Relaxed surfaces of TbFeSi (P4/nmm)

Miller indices refer to the conventional cell with roughly a = 3.9 Å, c = 6.8 Å. A slab's termination, or an adsorbate's site, needn't be the most stable one. Unless it was free, the lattice is the bulk crystal's, which may come from another functional.

A (001) slab (8 Fe, 8 Si and 8 Tb atoms, net moment 1.1 μB), relaxed in r2SCAN+rVV10:
24
Lattice="5.6998 0 0 0 5.7798 0 0 0 26.2052" pbc="T T F"
Tb 4.275 1.442 7.758
Tb 1.425 4.337 7.758
Si 1.425 1.444 8.528
Si 4.275 4.336 8.528
Fe 0 0 9.8
Fe 2.85 0 9.8
Fe 0 2.89 9.799
Fe 2.85 2.89 9.799
Si 4.275 1.437 11.096
Si 1.425 4.343 11.096
Tb 1.425 1.451 11.95
Tb 4.275 4.328 11.95
Tb 4.275 1.451 14.255
Tb 1.425 4.328 14.255
Si 1.425 1.437 15.11
Si 4.275 4.343 15.11
Fe 0 0 16.405
Fe 2.85 0 16.405
Fe 0 2.89 16.406
Fe 2.85 2.89 16.406
Si 4.275 1.444 17.678
Si 1.425 4.336 17.678
Tb 1.425 1.442 18.447
Tb 4.275 4.337 18.447
